Relaxed surfaces of La4Zn3O9 (P21/c)

Miller indices refer to the conventional cell with roughly a = 8.0 Å, b = 11.2 Å, c = 11.6 Å, beta = 109.0°. A slab's termination, or an adsorbate's site, needn't be the most stable one. Unless it was free, the lattice is the bulk crystal's, which may come from another functional.

A (012) slab (32 La, 72 O and 24 Zn atoms), relaxed in r2SCAN with the first 54 atoms held:
128
Lattice="7.8491 0 0 3.3214 25.193 0 0 0 26.3437" pbc="T T F"
O 4.956 22.339 11.308
O 3.815 3.606 11.536
O 7.871 21.801 11.467
O 1.296 6.6 11.609
O 5.21 6.79 11.649
O 3.295 10.348 11.619
O 4.738 13.157 11.646
O 5.475 16.366 11.62
O 7.309 3.411 11.737
La 6.835 23.981 11.707
O 8.732 13.244 11.885
O 8.969 16.317 11.896
La 10.795 23.961 11.875
O 1.571 0.104 11.995
O 5.506 0.247 12.126
O 6.21 10.532 12.149
O 5.305 19.424 12.115
O 9.3 19.179 12.183
La 3.334 17.627 12.323
La 7.227 17.832 12.285
Zn 4.612 11.527 12.735
Zn 5.111 14.75 12.701
Zn 9.605 14.754 12.835
Zn 4.433 21.076 12.789
O 8.92 9.146 12.941
Zn 8.926 20.965 12.863
O 10.58 21.965 13.055
O 1.796 2.669 13.289
O 3.457 15.488 13.403
Zn 3.45 3.669 13.48
Zn 2.772 9.88 13.509
Zn 7.944 3.558 13.555
Zn 7.266 9.884 13.642
Zn 7.765 13.107 13.608
La 1.194 7.006 14.021
La 5.15 6.801 14.059
O 7.071 5.21 14.229
O 3.077 5.454 14.16
O 6.167 14.101 14.195
O 6.871 24.387 14.218
O 10.806 24.53 14.349
O 3.408 8.317 14.447
La 1.582 0.672 14.469
O 3.645 11.389 14.459
La 5.542 0.653 14.637
O 5.068 21.222 14.606
O 6.901 8.267 14.723
O 7.639 11.476 14.698
O 9.082 14.286 14.724
O 7.167 17.843 14.695
O 3.232 18.033 14.735
O 8.562 21.027 14.807
O 4.506 2.833 14.877
O 7.421 2.294 15.035
O 4.675 24.268 7.812
O 5.089 17.765 7.963
Zn 3.672 18.741 8.612
Zn 6.487 18.676 8.731
Zn 6.132 25.076 8.671
Zn 11.047 25.073 8.679
Zn 7.691 3.517 8.767
La 4.642 22.205 8.942
O 10.469 20.289 8.988
O 6.413 20.574 9.081
O 6.009 4.192 9.197
La 8.558 21.862 9.184
O 6.872 23.33 9.231
O 7.601 1.589 9.304
O 2.962 14.52 9.291
O 6.882 14.541 9.325
O 5.005 11.245 9.449
La 4.91 15.66 9.431
O 1.388 4.304 9.491
O 10.344 23.407 9.48
O 3.178 7.901 9.702
O 8.789 11.17 9.731
La 8.867 15.605 9.736
O 7.867 17.977 9.734
O 3.486 1.068 9.863
O 7.14 7.977 9.862
O 2.93 17.497 9.91
La 2.987 12.236 10.19
Zn 9.459 18.943 10.227
La 5.113 9.098 10.387
La 6.865 12.299 10.411
La 3.162 5.821 10.45
La 5.508 2.313 10.626
La 7.116 5.835 10.642
La 1.262 9.013 10.569
La 1.697 2.38 10.92
Zn 6.277 20.717 11.08
Zn 6.1 3.916 15.263
La 10.68 22.254 15.424
La 5.261 18.799 15.701
La 6.868 22.32 15.718
La 3.265 15.621 15.775
La 5.512 12.335 15.933
La 9.215 18.812 15.893
La 7.264 15.535 15.956
Zn 2.918 5.69 16.117
La 9.39 12.397 16.153
O 1.597 7.137 16.434
O 5.237 16.657 16.482
O 8.891 23.566 16.48
O 4.51 6.656 16.609
La 3.51 9.028 16.608
O 3.588 13.463 16.613
O 9.198 16.732 16.642
O 2.033 1.226 16.864
La 7.467 8.974 16.912
O 7.372 13.389 16.895
O 3.14 20.329 16.853
O 5.495 10.093 17.019
O 4.776 23.044 17.039
O 5.505 1.304 17.113
O 1.566 10.114 17.053
O 6.368 20.442 17.147
La 3.819 2.771 17.16
O 5.964 4.059 17.263
La 7.735 2.428 17.401
O 1.908 4.344 17.356
Zn 5.889 5.957 17.613
Zn 4.686 21.116 17.576
Zn 0.856 5.892 17.732
Zn 4.651 24.754 17.665
Zn 9.566 24.75 17.673
O 7.287 6.869 18.38
O 7.701 0.365 18.532

A (110) slab (32 La, 72 O and 24 Zn atoms), relaxed in r2SCAN with the first 50 atoms held:
128
Lattice="11.9836 0 0 -2.1755 13.5057 0 0 0 29.0577" pbc="T T F"
La 5.366 9.995 12.081
O 9.469 7.88 12.295
O 9.712 2.504 12.395
La 9.247 0.128 12.533
Zn 7.503 7.496 12.526
O 3.853 12.144 12.582
Zn 2.052 12.968 12.614
O 11.079 5.218 12.837
O 7.596 5.529 12.787
O 0.37 11.98 12.852
La 9.139 10.406 13.002
O 3.72 1.265 13.229
O 7.195 9.192 13.412
Zn 10.98 3.409 13.551
O 1.203 8.984 13.552
La 1.292 0.433 13.699
O 4.171 6.15 13.78
La -0.626 7.449 13.795
O 9.029 12.718 13.876
O 6.723 2.847 14.076
O 0.731 2.694 14.179
La 2.31 4.486 14.239
Zn 0.469 10.638 14.258
Zn 4.988 1.996 14.503
La 3.147 8.147 14.522
O 4.726 9.94 14.582
O -1.266 9.787 14.685
O 6.236 13.421 14.886
La 6.083 5.184 14.967
O 1.286 6.484 14.981
La 4.165 12.201 15.062
O 4.254 3.65 15.21
Zn 6.461 9.224 15.21
O 10.246 3.442 15.349
O 1.737 11.368 15.532
La 8.302 2.227 15.76
O 5.087 0.653 15.91
O 6.362 7.416 15.924
O 9.845 7.104 15.974
Zn 1.23 13.172 16.147
O 1.604 0.49 16.179
Zn 9.938 5.138 16.235
La 8.194 12.506 16.228
O 7.729 10.13 16.366
O 7.972 4.754 16.466
La 0.091 2.639 16.68
Zn 8.043 6.824 16.749
O 1.981 4.19 16.846
O 3.037 8.087 16.993
La 10.157 9.381 16.96
O 6.839 12.3 8.088
O 7.297 6.114 8.395
Zn 5.217 11.512 8.653
La 8.273 0.893 8.834
La 6.346 7.998 8.843
O 4.239 13.109 8.875
Zn 8.53 5.03 9.112
O 8.425 9.205 9.109
O -1.461 12.763 9.101
O 3.939 7.236 9.325
La 8.534 11.567 9.469
O 8.585 3.207 9.614
Zn 3.206 8.952 9.65
O 4.911 9.98 9.613
Zn 0.244 0.944 9.929
O 0.056 2.935 9.94
O 1.571 9.881 10.036
O 9.996 5.812 10.147
La 10.269 8.284 10.094
O 10.198 0.569 10.196
La 0.228 11.892 10.398
Zn 10.239 2.611 10.513
O 4.116 0.061 10.697
La 0.336 5.107 10.77
Zn 3.845 13.193 10.756
O -1.682 10.458 10.983
La 3.285 2.272 11.115
O 6.196 7.747 11.144
O 7.454 0.975 11.159
O 5.088 3.76 11.164
La 4.33 6.179 11.318
O 0.229 7.385 11.365
O 1.432 0.808 11.479
Zn 1.575 8.792 11.647
La 7.21 3.25 11.749
O 7.321 11.482 11.653
O 2.326 4.526 11.827
Zn 9.38 5.751 12.008
O 3.512 8.438 12.074
Zn 3.941 3.79 17.097
O 10.178 1.148 17.222
La 1.147 6.414 17.318
O 3.985 11.962 17.395
O 5.216 5.255 17.514
O -0.763 4.893 17.649
La 2.361 10.311 17.662
O 10.004 11.655 17.7
O 7.19 2.152 17.843
La 5.117 7.539 17.941
Zn -0.648 13.056 17.899
O 0.178 8.694 18.057
Zn 7.17 10.063 18.237
La 5.304 0.79 18.266
O 1.282 12.569 18.274
O 7.199 12.062 18.647
La 7.124 4.327 18.665
O 7.499 6.745 18.676
O 3.872 2.787 18.771
O 5.357 9.711 18.769
Zn 5.186 11.717 18.911
Zn 2.232 3.832 19.056
O 8.835 9.4 19.132
La 8.909 1.03 19.34
O 0.527 2.788 19.252
O 1.404 5.567 19.537
Zn 8.912 7.555 19.619
O 9.027 3.476 19.746
O 4.671 13.411 19.779
La 11.065 4.65 19.863
O -0.869 13.281 19.864
O 1.889 10.17 19.986
La 9.245 11.664 19.973
Zn 0.113 1.25 20.134
La 0.156 8.584 20.299
O 10.464 6.918 20.399
La 0.952 12.072 20.579
O 10.634 0.302 20.744
O -0.714 10.608 20.933

A (001) slab (16 La, 36 O and 12 Zn atoms), relaxed in r2SCAN with the first 26 atoms held:
64
Lattice="7.8491 0 0 0 11.2039 0 0 0 26.986" pbc="T T F"
La 3.243 9.765 11.333
La 7.203 9.705 11.491
O 1.296 11.007 11.837
O 5.21 11.194 11.786
O 1.071 2.676 11.858
Zn 2.772 3.588 12.028
Zn 7.266 3.653 12.145
O 3.645 5.365 12.183
O 7.639 5.552 12.356
La 5.566 6.704 13.062
O 3.815 8.311 13.141
La 1.673 6.869 13.189
O 7.309 8.229 13.409
O 3.408 2.627 13.577
La 1.194 1.267 13.797
O 6.901 2.709 13.845
La 5.15 1.102 13.924
O 3.077 11.154 14.63
Zn 3.45 9.255 14.841
O 7.071 10.967 14.803
Zn 0.095 9.19 14.958
O 1.571 5.405 15.149
O 1.796 8.278 15.128
O 5.506 5.592 15.2
La 3.513 4.103 15.495
La 7.474 4.163 15.653
O 5.095 2.912 7.757
La 3.132 3.989 8.028
O 1.023 3.055 8.103
La 6.939 4.252 8.307
O 4.808 5.546 8.838
O 0.648 6.06 8.942
O 3.376 8.457 9.215
Zn 1.885 7.415 9.279
Zn 4.809 7.332 9.417
O 3.207 0.221 9.636
O 7.172 0.089 9.669
La 5.187 1.282 9.679
La 1.256 1.35 9.887
O 3.355 3.189 10.121
O 6.294 3.517 10.461
Zn 4.673 4.621 10.633
Zn 7.693 6.543 10.664
O 6.071 7.652 10.766
O 1.22 8.027 11.079
O 1.647 2.425 15.907
O 4.645 2.05 16.22
Zn 3.023 0.941 16.322
Zn 6.043 10.223 16.353
O 4.422 9.119 16.525
O 7.361 8.791 16.865
La 1.611 6.952 17.099
O 3.545 5.691 17.317
La 5.529 6.884 17.307
O 7.509 5.823 17.35
Zn 5.907 1.73 17.569
Zn 0.983 1.813 17.707
O 7.34 2.855 17.77
O 2.219 0.458 18.044
O 5.908 11.148 18.147
La 3.777 9.854 18.679
O 1.844 8.657 18.883
La 7.584 9.591 18.958
O 5.621 8.514 19.229
